Relaxed structures from a DFT study of Ni(CH2CHCH2)Cp adsorbed on Si-terminated NiSi2(111) precovered with 5.2 I per nm²

They can include metastable forms and reference structures, such as a clean host or a free molecule. Learned potentials proposed many of the starting structures, and made any amorphous part.

A slab (C8H10I6Ni37Si72), relaxed in rev-vdW-DF2 with the first 54 atoms held:
133
Lattice="11.5344 0 0 -5.7672 9.9891 0 0 0 32.5" pbc="T T F"
Si 0 2.22 6
Si 3.845 2.22 6
Si 7.69 2.22 6
Si -1.922 5.55 6
Si 1.922 5.55 6
Si 5.767 5.55 6
Si -3.845 8.879 6
Si 0 8.879 6
Si 3.845 8.879 6
Ni 1.922 1.11 6.785
Ni 5.767 1.11 6.785
Ni 9.612 1.11 6.785
Ni 0 4.44 6.785
Ni 3.845 4.44 6.785
Ni 7.69 4.44 6.785
Ni -1.922 7.769 6.785
Ni 1.922 7.769 6.785
Ni 5.767 7.769 6.785
Si 0 0 7.57
Si 3.845 0 7.57
Si 7.69 0 7.57
Si -1.922 3.33 7.57
Si 1.922 3.33 7.57
Si 5.767 3.33 7.57
Si -3.845 6.659 7.57
Si 0 6.659 7.57
Si 3.845 6.659 7.57
Si 1.922 1.11 9.139
Si 5.767 1.11 9.139
Si 9.612 1.11 9.139
Si 0 4.44 9.139
Si 3.845 4.44 9.139
Si 7.69 4.44 9.139
Si -1.922 7.769 9.139
Si 1.922 7.769 9.139
Si 5.767 7.769 9.139
Ni 0 0 9.924
Ni 3.845 0 9.924
Ni 7.69 0 9.924
Ni -1.922 3.33 9.924
Ni 1.922 3.33 9.924
Ni 5.767 3.33 9.924
Ni -3.845 6.659 9.924
Ni 0 6.659 9.924
Ni 3.845 6.659 9.924
Si 0 2.22 10.709
Si 3.845 2.22 10.709
Si 7.69 2.22 10.709
Si -1.922 5.55 10.709
Si 1.922 5.55 10.709
Si 5.767 5.55 10.709
Si -3.845 8.879 10.709
Si 0 8.879 10.709
Si 3.845 8.879 10.709
Si -1.891 3.313 12.298
Si 1.948 3.323 12.294
Si 5.792 3.307 12.284
Si -3.813 6.638 12.283
Si 3.881 6.642 12.287
Si 0.038 6.654 12.29
Si -5.743 9.976 12.296
Si -1.899 9.978 12.289
Si 1.953 9.973 12.296
Ni 3.867 2.212 13.043
Ni 7.716 2.205 13.04
Ni -1.879 5.534 13.034
Ni 1.964 5.543 13.03
Ni 5.802 5.518 13.033
Ni -3.823 8.856 13.036
Ni 3.874 8.856 13.049
Ni 0.03 2.208 13.057
Ni 0.031 8.876 13.052
Si 1.953 1.089 13.834
Si 9.636 1.09 13.829
Si 7.73 4.423 13.84
Si 5.793 7.737 13.836
Si -1.887 7.755 13.838
Si 5.791 1.107 13.863
Si 0.047 4.436 13.861
Si 3.874 4.427 13.872
Si 1.945 7.754 13.878
Si 5.827 5.487 15.449
Si -3.803 8.84 15.444
Si 0.049 2.191 15.526
Si 3.869 2.203 15.476
Si 7.735 2.188 15.5
Si -1.837 5.529 15.461
Si 1.988 5.545 15.478
Si 3.911 8.838 15.501
Si 0.047 8.874 15.49
Ni 1.965 1.062 16.1
Ni 5.795 1.114 16.137
Ni 9.652 1.075 16.084
Ni 0.082 4.424 16.126
Ni 3.893 4.426 16.146
Ni 7.779 4.406 16.105
Ni 5.819 7.69 16.099
Ni -1.87 7.753 16.112
Ni 1.974 7.756 16.153
Si -3.776 6.616 16.851
Si -5.71 9.924 16.921
Si -1.887 9.974 16.928
Si -1.845 3.302 16.975
Si 1.983 3.293 16.986
Si 5.825 3.336 16.989
Si 0.046 6.644 16.998
Si 3.889 6.636 17.022
Si 1.954 9.978 16.984
H 4.561 9.256 18.829
C 5.538 9.763 18.819
H 6.446 6.974 19.016
H -0.394 0.799 19.188
I 7.495 0.148 19.474
I 2.127 2.94 19.488
I -1.763 3.281 19.477
I 5.969 3.727 19.457
I -0.337 6.843 19.49
C -4.973 9.072 19.649
C 6.911 7.705 19.676
I 3.693 6.79 19.853
H -3.654 7.41 20.089
H -4.247 9.758 20.104
Ni 5.582 8.02 21.123
H -0.097 0.58 22.412
H -3.745 8.881 22.602
C 5.616 9.504 22.622
C -4.791 8.597 22.711
H 3.428 9.092 22.696
C 4.452 8.736 22.772
C 6.262 7.286 23.023
C 4.853 7.355 22.998
H 4.169 6.52 23.133
H 6.866 6.394 23.163

A slab (C8H10I6Ni37Si72), relaxed in rev-vdW-DF2 with the first 54 atoms held:
133
Lattice="11.5344 0 0 -5.7672 9.9891 0 0 0 32.5" pbc="T T F"
Si 0 2.22 6
Si 3.845 2.22 6
Si 7.69 2.22 6
Si -1.922 5.55 6
Si 1.922 5.55 6
Si 5.767 5.55 6
Si -3.845 8.879 6
Si 0 8.879 6
Si 3.845 8.879 6
Ni 1.922 1.11 6.785
Ni 5.767 1.11 6.785
Ni 9.612 1.11 6.785
Ni 0 4.44 6.785
Ni 3.845 4.44 6.785
Ni 7.69 4.44 6.785
Ni -1.922 7.769 6.785
Ni 1.922 7.769 6.785
Ni 5.767 7.769 6.785
Si 0 0 7.57
Si 3.845 0 7.57
Si 7.69 0 7.57
Si -1.922 3.33 7.57
Si 1.922 3.33 7.57
Si 5.767 3.33 7.57
Si -3.845 6.659 7.57
Si 0 6.659 7.57
Si 3.845 6.659 7.57
Si 1.922 1.11 9.139
Si 5.767 1.11 9.139
Si 9.612 1.11 9.139
Si 0 4.44 9.139
Si 3.845 4.44 9.139
Si 7.69 4.44 9.139
Si -1.922 7.769 9.139
Si 1.922 7.769 9.139
Si 5.767 7.769 9.139
Ni 0 0 9.924
Ni 3.845 0 9.924
Ni 7.69 0 9.924
Ni -1.922 3.33 9.924
Ni 1.922 3.33 9.924
Ni 5.767 3.33 9.924
Ni -3.845 6.659 9.924
Ni 0 6.659 9.924
Ni 3.845 6.659 9.924
Si 0 2.22 10.709
Si 3.845 2.22 10.709
Si 7.69 2.22 10.709
Si -1.922 5.55 10.709
Si 1.922 5.55 10.709
Si 5.767 5.55 10.709
Si -3.845 8.879 10.709
Si 0 8.879 10.709
Si 3.845 8.879 10.709
Si -1.888 3.305 12.3
Si 1.957 3.313 12.284
Si 5.806 3.315 12.287
Si -3.818 6.643 12.296
Si 0.017 6.644 12.292
Si 3.866 6.646 12.283
Si -5.734 9.966 12.292
Si -1.892 9.975 12.292
Si 1.951 9.968 12.295
Ni 0.045 2.193 13.039
Ni 3.892 2.212 13.037
Ni 7.723 2.195 13.042
Ni -1.902 5.526 13.044
Ni 1.945 5.534 13.034
Ni 5.787 5.535 13.036
Ni 0.025 8.862 13.038
Ni 3.876 8.859 13.045
Ni -3.808 8.859 13.054
Si 1.978 1.089 13.842
Si 9.649 1.089 13.838
Si 0.025 4.42 13.834
Si 3.872 4.426 13.843
Si 7.705 4.419 13.849
Si 1.945 7.753 13.84
Si 5.805 7.751 13.844
Si 5.8 1.086 13.877
Si -1.888 7.744 13.883
Si 1.95 5.533 15.438
Si 0.075 2.174 15.468
Si 3.929 2.212 15.457
Si 7.753 2.18 15.502
Si -1.894 5.512 15.507
Si 5.802 5.531 15.469
Si 0.04 8.846 15.491
Si -3.795 8.86 15.509
Si 3.897 8.851 15.485
Ni 2.03 1.098 16.111
Ni 9.685 1.079 16.098
Ni 0.033 4.395 16.097
Ni 3.875 4.436 16.118
Ni 7.707 4.402 16.108
Ni 1.963 7.742 16.104
Ni 5.82 7.744 16.111
Ni 5.832 1.07 16.156
Ni -1.875 7.728 16.164
Si 1.959 3.32 16.867
Si 3.892 6.649 16.922
Si 0.079 0.008 16.962
Si -1.887 3.292 16.952
Si 5.794 3.3 16.986
Si -3.812 6.608 17.002
Si 0.063 6.603 16.985
Si -1.857 9.956 17.003
Si 2.003 9.952 16.983
H -4.388 9.179 18.747
C -5.331 9.738 18.845
H 2.314 1.975 19.061
H 5.442 9.025 19.196
I 9.491 3.291 19.445
I 5.268 3.374 19.453
I 0.463 6.265 19.463
I 7.531 6.535 19.52
I 2.282 9.717 19.486
I -1.732 9.685 19.734
C 0.561 0.886 19.789
C 1.527 1.912 19.813
H 1.286 2.858 20.308
H -0.352 1.078 20.36
Ni 2.084 0.557 21.15
H -3.174 8.144 22.644
H 5.832 9.09 22.555
C -4.797 9.67 22.714
C 1.049 1.121 22.826
H 0.202 1.804 22.789
C -3.483 9.18 22.763
C 3.182 0.32 22.964
H 4.265 0.254 23.027
C 2.415 1.497 23.055
H 2.789 2.507 23.189

A slab (C8H10I6Ni37Si72), relaxed in rev-vdW-DF2 with the first 54 atoms held:
133
Lattice="11.5344 0 0 -5.7672 9.9891 0 0 0 32.5" pbc="T T F"
Si 0 2.22 6
Si 3.845 2.22 6
Si 7.69 2.22 6
Si -1.922 5.55 6
Si 1.922 5.55 6
Si 5.767 5.55 6
Si -3.845 8.879 6
Si 0 8.879 6
Si 3.845 8.879 6
Ni 1.922 1.11 6.785
Ni 5.767 1.11 6.785
Ni 9.612 1.11 6.785
Ni 0 4.44 6.785
Ni 3.845 4.44 6.785
Ni 7.69 4.44 6.785
Ni -1.922 7.769 6.785
Ni 1.922 7.769 6.785
Ni 5.767 7.769 6.785
Si 0 0 7.57
Si 3.845 0 7.57
Si 7.69 0 7.57
Si -1.922 3.33 7.57
Si 1.922 3.33 7.57
Si 5.767 3.33 7.57
Si -3.845 6.659 7.57
Si 0 6.659 7.57
Si 3.845 6.659 7.57
Si 1.922 1.11 9.139
Si 5.767 1.11 9.139
Si 9.612 1.11 9.139
Si 0 4.44 9.139
Si 3.845 4.44 9.139
Si 7.69 4.44 9.139
Si -1.922 7.769 9.139
Si 1.922 7.769 9.139
Si 5.767 7.769 9.139
Ni 0 0 9.924
Ni 3.845 0 9.924
Ni 7.69 0 9.924
Ni -1.922 3.33 9.924
Ni 1.922 3.33 9.924
Ni 5.767 3.33 9.924
Ni -3.845 6.659 9.924
Ni 0 6.659 9.924
Ni 3.845 6.659 9.924
Si 0 2.22 10.709
Si 3.845 2.22 10.709
Si 7.69 2.22 10.709
Si -1.922 5.55 10.709
Si 1.922 5.55 10.709
Si 5.767 5.55 10.709
Si -3.845 8.879 10.709
Si 0 8.879 10.709
Si 3.845 8.879 10.709
Si -1.907 3.305 12.296
Si 1.964 3.311 12.299
Si 5.807 3.308 12.302
Si -3.821 6.648 12.293
Si 0.027 6.644 12.296
Si 3.87 6.655 12.295
Si -5.749 9.98 12.283
Si -1.882 9.975 12.288
Si 1.943 9.972 12.295
Ni 0.024 2.204 13.022
Ni -1.905 5.533 13.029
Ni 1.955 5.54 13.041
Ni 5.795 5.54 13.04
Ni -3.815 8.874 13.011
Ni 0.024 8.859 13.043
Ni 3.869 8.875 13.049
Ni 3.904 2.189 13.051
Ni 7.715 2.186 13.061
Si 1.959 1.102 13.8
Si 0.02 4.424 13.8
Si 3.876 4.415 13.802
Si 7.71 4.405 13.83
Si -1.902 7.76 13.82
Si 1.947 7.766 13.831
Si 5.795 7.763 13.801
Si 5.817 1.068 13.931
Si 9.637 1.097 13.883
Si 0.054 2.212 15.435
Si -3.79 8.876 15.421
Si 3.96 2.171 15.512
Si -1.905 5.516 15.473
Si 1.988 5.529 15.492
Si 5.811 5.541 15.496
Si 0.061 8.847 15.524
Si 3.851 8.879 15.501
Si 7.75 2.129 15.568
Ni 0.037 4.425 16.047
Ni 3.904 4.402 16.049
Ni 5.817 7.776 16.046
Ni 2.003 1.118 16.052
Ni 7.715 4.393 16.079
Ni -1.91 7.739 16.067
Ni 1.957 7.747 16.088
Ni 5.865 1.018 16.235
Ni 9.688 1.081 16.173
Si 0.108 0.011 16.803
Si -1.871 3.322 16.926
Si 1.957 3.322 16.921
Si -3.827 6.631 16.934
Si 0.017 6.628 16.883
Si 3.893 6.658 16.885
Si 5.813 3.29 16.955
Si -1.897 9.935 16.973
Si 2.117 9.835 17.394
H 4.947 9.002 18.53
C 3.621 6.497 18.746
H 2.594 6.102 18.838
H 4.273 5.657 19.06
I -0.185 6.786 19.341
I 5.432 3.265 19.42
I 1.691 3.365 19.409
I 9.52 3.395 19.392
I 7.341 6.576 19.409
I -2.569 9.941 19.392
C 4.562 8.783 19.528
C 3.84 7.602 19.727
Ni 2.665 9.297 19.775
H 7.425 1.903 20.312
H 5.126 9.255 20.335
H -0.065 9.824 20.388
C 7.61 0.958 20.797
H 3.782 7.224 20.755
C 0.924 9.836 20.834
C 8.767 0.607 21.521
H 9.661 1.213 21.643
C 1.528 8.803 21.585
H 1.115 7.823 21.802
C 2.817 9.264 21.987
H 3.556 8.68 22.533

A slab (C8H10I6Ni37Si72), relaxed in rev-vdW-DF2 with the first 54 atoms held:
133
Lattice="11.5344 0 0 -5.7672 9.9891 0 0 0 32.5" pbc="T T F"
Si 0 2.22 6
Si 3.845 2.22 6
Si 7.69 2.22 6
Si -1.922 5.55 6
Si 1.922 5.55 6
Si 5.767 5.55 6
Si -3.845 8.879 6
Si 0 8.879 6
Si 3.845 8.879 6
Ni 1.922 1.11 6.785
Ni 5.767 1.11 6.785
Ni 9.612 1.11 6.785
Ni 0 4.44 6.785
Ni 3.845 4.44 6.785
Ni 7.69 4.44 6.785
Ni -1.922 7.769 6.785
Ni 1.922 7.769 6.785
Ni 5.767 7.769 6.785
Si 0 0 7.57
Si 3.845 0 7.57
Si 7.69 0 7.57
Si -1.922 3.33 7.57
Si 1.922 3.33 7.57
Si 5.767 3.33 7.57
Si -3.845 6.659 7.57
Si 0 6.659 7.57
Si 3.845 6.659 7.57
Si 1.922 1.11 9.139
Si 5.767 1.11 9.139
Si 9.612 1.11 9.139
Si 0 4.44 9.139
Si 3.845 4.44 9.139
Si 7.69 4.44 9.139
Si -1.922 7.769 9.139
Si 1.922 7.769 9.139
Si 5.767 7.769 9.139
Ni 0 0 9.924
Ni 3.845 0 9.924
Ni 7.69 0 9.924
Ni -1.922 3.33 9.924
Ni 1.922 3.33 9.924
Ni 5.767 3.33 9.924
Ni -3.845 6.659 9.924
Ni 0 6.659 9.924
Ni 3.845 6.659 9.924
Si 0 2.22 10.709
Si 3.845 2.22 10.709
Si 7.69 2.22 10.709
Si -1.922 5.55 10.709
Si 1.922 5.55 10.709
Si 5.767 5.55 10.709
Si -3.845 8.879 10.709
Si 0 8.879 10.709
Si 3.845 8.879 10.709
Si -1.883 3.307 12.298
Si 1.955 3.308 12.294
Si 5.796 3.309 12.297
Si 0.027 6.632 12.284
Si 3.866 6.635 12.294
Si -3.821 6.658 12.299
Si -5.741 9.987 12.3
Si -1.902 9.983 12.288
Si 1.947 9.967 12.294
Ni 3.879 2.199 13.041
Ni 7.724 2.19 13.032
Ni -1.891 5.528 13.023
Ni 1.947 5.522 13.048
Ni 5.79 5.53 13.04
Ni -3.82 8.897 13.05
Ni 0.019 8.856 13.013
Ni 3.87 8.857 13.038
Ni 0.046 2.209 13.061
Si 5.793 1.081 13.823
Si 9.663 1.093 13.831
Si 3.866 4.41 13.834
Si 7.724 4.414 13.802
Si 1.945 7.745 13.801
Si -1.905 7.754 13.801
Si 5.802 7.757 13.802
Si 1.964 1.122 13.932
Si 0.032 4.415 13.883
Si -1.893 5.519 15.438
Si 0.025 8.846 15.424
Si 3.894 2.204 15.524
Si 7.759 2.168 15.48
Si 1.971 5.473 15.501
Si 5.803 5.533 15.491
Si 3.882 8.839 15.492
Si -3.809 8.922 15.509
Si 0.099 2.233 15.568
Ni 7.735 4.394 16.05
Ni 1.945 7.725 16.047
Ni 5.824 7.755 16.049
Ni 5.838 1.049 16.072
Ni 9.692 1.069 16.08
Ni 3.899 4.396 16.089
Ni -1.919 7.751 16.052
Ni 2.005 1.155 16.236
Ni 0.041 4.435 16.174
Si -0.01 6.666 16.805
Si -1.888 3.292 16.924
Si 5.836 3.275 16.888
Si -3.805 6.611 16.924
Si 3.875 6.617 16.887
Si 1.991 9.933 16.935
Si -5.703 9.965 16.958
Si -1.839 9.954 16.976
Si 2.015 3.495 17.402
H 1.322 6.365 18.533
C 4.152 6.469 18.748
H 5.011 5.782 18.842
H 4.548 7.457 19.059
I 5.815 3.026 19.348
I 9.668 3.132 19.389
I 7.839 6.359 19.412
I -1.502 9.374 19.394
I -5.484 9.648 19.423
I 2.226 9.65 19.408
C 1.704 6.14 19.531
C 3.087 6.105 19.73
Ni 2.207 4.24 19.778
H 0.477 2.062 20.319
H 1.012 6.391 20.338
H 3.132 1.618 20.397
C 2.622 2.466 20.842
C 1.2 2.699 20.803
H 3.445 6.241 20.757
C 0.918 3.876 21.525
C 3.208 3.511 21.591
H -0.056 4.343 21.646
H 4.263 3.65 21.806
C 2.159 4.391 21.992
H 2.291 5.325 22.536

A slab (C8H10I6Ni37Si72), relaxed in rev-vdW-DF2 with the first 54 atoms held:
133
Lattice="11.5344 0 0 -5.7672 9.9891 0 0 0 32.5" pbc="T T F"
Si 0 2.22 6
Si 3.845 2.22 6
Si 7.69 2.22 6
Si -1.922 5.55 6
Si 1.922 5.55 6
Si 5.767 5.55 6
Si -3.845 8.879 6
Si 0 8.879 6
Si 3.845 8.879 6
Ni 1.922 1.11 6.785
Ni 5.767 1.11 6.785
Ni 9.612 1.11 6.785
Ni 0 4.44 6.785
Ni 3.845 4.44 6.785
Ni 7.69 4.44 6.785
Ni -1.922 7.769 6.785
Ni 1.922 7.769 6.785
Ni 5.767 7.769 6.785
Si 0 0 7.57
Si 3.845 0 7.57
Si 7.69 0 7.57
Si -1.922 3.33 7.57
Si 1.922 3.33 7.57
Si 5.767 3.33 7.57
Si -3.845 6.659 7.57
Si 0 6.659 7.57
Si 3.845 6.659 7.57
Si 1.922 1.11 9.139
Si 5.767 1.11 9.139
Si 9.612 1.11 9.139
Si 0 4.44 9.139
Si 3.845 4.44 9.139
Si 7.69 4.44 9.139
Si -1.922 7.769 9.139
Si 1.922 7.769 9.139
Si 5.767 7.769 9.139
Ni 0 0 9.924
Ni 3.845 0 9.924
Ni 7.69 0 9.924
Ni -1.922 3.33 9.924
Ni 1.922 3.33 9.924
Ni 5.767 3.33 9.924
Ni -3.845 6.659 9.924
Ni 0 6.659 9.924
Ni 3.845 6.659 9.924
Si 0 2.22 10.709
Si 3.845 2.22 10.709
Si 7.69 2.22 10.709
Si -1.922 5.55 10.709
Si 1.922 5.55 10.709
Si 5.767 5.55 10.709
Si -3.845 8.879 10.709
Si 0 8.879 10.709
Si 3.845 8.879 10.709
Si -1.893 3.303 12.297
Si 1.962 3.32 12.283
Si 5.804 3.309 12.288
Si -3.817 6.642 12.296
Si 0.023 6.636 12.28
Si 3.882 6.653 12.292
Si -5.742 9.977 12.3
Si -1.906 9.967 12.286
Si 1.939 9.963 12.295
Ni 0.05 2.211 13.046
Ni 3.888 2.2 13.026
Ni 7.714 2.187 13.039
Ni -1.896 5.524 13.044
Ni 1.964 5.545 13.034
Ni 5.799 5.525 13.036
Ni 0.008 8.848 13.033
Ni -3.826 8.858 13.058
Ni 3.869 8.871 13.053
Si 1.969 1.089 13.848
Si 9.654 1.104 13.844
Si 0.039 4.434 13.837
Si 3.878 4.417 13.829
Si 5.787 7.744 13.846
Si 1.943 7.761 13.845
Si 5.796 1.075 13.857
Si 7.718 4.41 13.851
Si -1.908 7.738 13.871
Si 3.921 2.199 15.443
Si 1.985 5.549 15.437
Si 0.081 2.206 15.478
Si 7.735 2.162 15.498
Si -1.878 5.5 15.473
Si 5.827 5.516 15.492
Si 0 8.82 15.451
Si -3.837 8.855 15.511
Si 3.882 8.879 15.529
Ni 5.811 1.04 16.124
Ni 2.014 1.095 16.119
Ni 9.693 1.115 16.108
Ni 0.078 4.436 16.108
Ni 3.906 4.413 16.089
Ni 7.733 4.377 16.114
Ni 5.777 7.73 16.109
Ni 1.941 7.767 16.112
Ni -1.927 7.709 16.157
Si 1.987 3.324 16.875
Si 0.037 6.643 16.924
Si 0.068 0.01 16.974
Si -1.854 3.322 16.966
Si 5.808 3.273 16.972
Si 3.849 6.618 16.97
Si 7.69 6.583 16.991
Si -1.87 9.941 16.971
Si 1.986 9.975 16.978
H -4.424 9.086 18.728
C -5.332 9.695 18.851
H 2.464 1.788 19.064
H 5.408 9.02 19.207
I 5.486 3.061 19.447
I -1.506 3.67 19.448
I 3.304 6.331 19.434
I 8.07 0.084 19.474
I 7.38 6.419 19.484
I -1.71 9.408 19.676
C 0.65 0.818 19.81
C 1.696 1.762 19.837
H -0.24 1.069 20.396
H 1.542 2.711 20.36
Ni 2.168 0.342 21.141
H 5.824 8.967 22.498
H -3.253 7.85 22.551
C -3.491 8.899 22.706
C -4.768 9.478 22.676
C 1.175 0.917 22.841
H 0.374 1.655 22.833
C -2.52 9.959 22.942
H -1.443 9.818 23.001
C 2.561 1.191 23.08
H 3.003 2.169 23.25

A slab (C8H10I6Ni37Si72), relaxed in rev-vdW-DF2 with the first 54 atoms held:
133
Lattice="11.5344 0 0 -5.7672 9.9891 0 0 0 32.5" pbc="T T F"
Si 0 2.22 6
Si 3.845 2.22 6
Si 7.69 2.22 6
Si -1.922 5.55 6
Si 1.922 5.55 6
Si 5.767 5.55 6
Si -3.845 8.879 6
Si 0 8.879 6
Si 3.845 8.879 6
Ni 1.922 1.11 6.785
Ni 5.767 1.11 6.785
Ni 9.612 1.11 6.785
Ni 0 4.44 6.785
Ni 3.845 4.44 6.785
Ni 7.69 4.44 6.785
Ni -1.922 7.769 6.785
Ni 1.922 7.769 6.785
Ni 5.767 7.769 6.785
Si 0 0 7.57
Si 3.845 0 7.57
Si 7.69 0 7.57
Si -1.922 3.33 7.57
Si 1.922 3.33 7.57
Si 5.767 3.33 7.57
Si -3.845 6.659 7.57
Si 0 6.659 7.57
Si 3.845 6.659 7.57
Si 1.922 1.11 9.139
Si 5.767 1.11 9.139
Si 9.612 1.11 9.139
Si 0 4.44 9.139
Si 3.845 4.44 9.139
Si 7.69 4.44 9.139
Si -1.922 7.769 9.139
Si 1.922 7.769 9.139
Si 5.767 7.769 9.139
Ni 0 0 9.924
Ni 3.845 0 9.924
Ni 7.69 0 9.924
Ni -1.922 3.33 9.924
Ni 1.922 3.33 9.924
Ni 5.767 3.33 9.924
Ni -3.845 6.659 9.924
Ni 0 6.659 9.924
Ni 3.845 6.659 9.924
Si 0 2.22 10.709
Si 3.845 2.22 10.709
Si 7.69 2.22 10.709
Si -1.922 5.55 10.709
Si 1.922 5.55 10.709
Si 5.767 5.55 10.709
Si -3.845 8.879 10.709
Si 0 8.879 10.709
Si 3.845 8.879 10.709
Si -1.9 3.301 12.292
Si 1.944 3.325 12.293
Si 5.786 3.313 12.281
Si -3.813 6.639 12.281
Si 0.024 6.644 12.296
Si 3.876 6.649 12.281
Si -5.728 9.972 12.293
Si -1.896 9.976 12.294
Si 1.95 9.968 12.296
Ni 0.03 2.203 13.04
Ni 3.861 2.214 13.039
Ni 7.703 2.199 13.045
Ni -1.898 5.516 13.041
Ni 1.958 5.548 13.047
Ni 5.798 5.533 13.036
Ni -3.808 8.851 13.047
Ni 0.026 8.862 13.048
Ni 3.89 8.865 13.041
Si 9.635 1.097 13.841
Si 0.037 4.426 13.842
Si 1.951 1.085 13.85
Si 5.776 1.091 13.852
Si 3.876 4.428 13.852
Si 7.713 4.417 13.852
Si -1.885 7.739 13.852
Si 5.804 7.749 13.857
Si 1.957 7.77 13.854
Si 5.818 5.522 15.428
Si 0.043 2.192 15.505
Si 3.857 2.212 15.471
Si 7.699 2.172 15.479
Si -1.875 5.487 15.474
Si 1.978 5.558 15.482
Si -3.773 8.832 15.481
Si 0.043 8.851 15.512
Si 3.922 8.864 15.472
Ni 1.953 1.065 16.111
Ni 5.753 1.079 16.122
Ni 9.644 1.095 16.097
Ni 0.076 4.414 16.099
Ni 3.895 4.438 16.13
Ni 7.721 4.391 16.13
Ni -1.854 7.697 16.122
Ni 5.839 7.729 16.14
Ni 1.994 7.789 16.125
Si 5.797 3.289 16.915
Si -3.78 6.612 16.919
Si 3.889 6.658 16.912
Si 7.72 0.015 16.993
Si -1.864 3.305 16.958
Si 1.978 3.292 16.971
Si 0.081 6.625 16.982
Si -1.913 9.933 16.996
Si -5.736 9.964 16.97
H 5.409 5.46 19.058
I -1.903 3.601 19.419
I 7.462 0.39 19.455
I 2.334 3.278 19.451
I 0.439 6.691 19.45
I -2.105 9.597 19.469
I 5.545 9.761 19.452
C 6.021 5.301 19.945
H 7.281 7.172 20.018
C 7.023 6.205 20.444
H 5.359 3.265 20.638
H 3.549 7.475 20.738
C 5.988 4.14 20.781
C 7.536 5.651 21.638
C 3.673 6.801 21.589
H 2.94 5.991 21.66
Ni 5.426 5.866 21.836
C 6.877 4.386 21.865
H -3.252 6.104 22.286
H 7.063 3.717 22.702
C 4.381 7.231 22.739
H 4.837 8.225 22.776
C 4.735 6.227 23.679
H 4.047 5.4 23.88
H 5.439 6.459 24.479
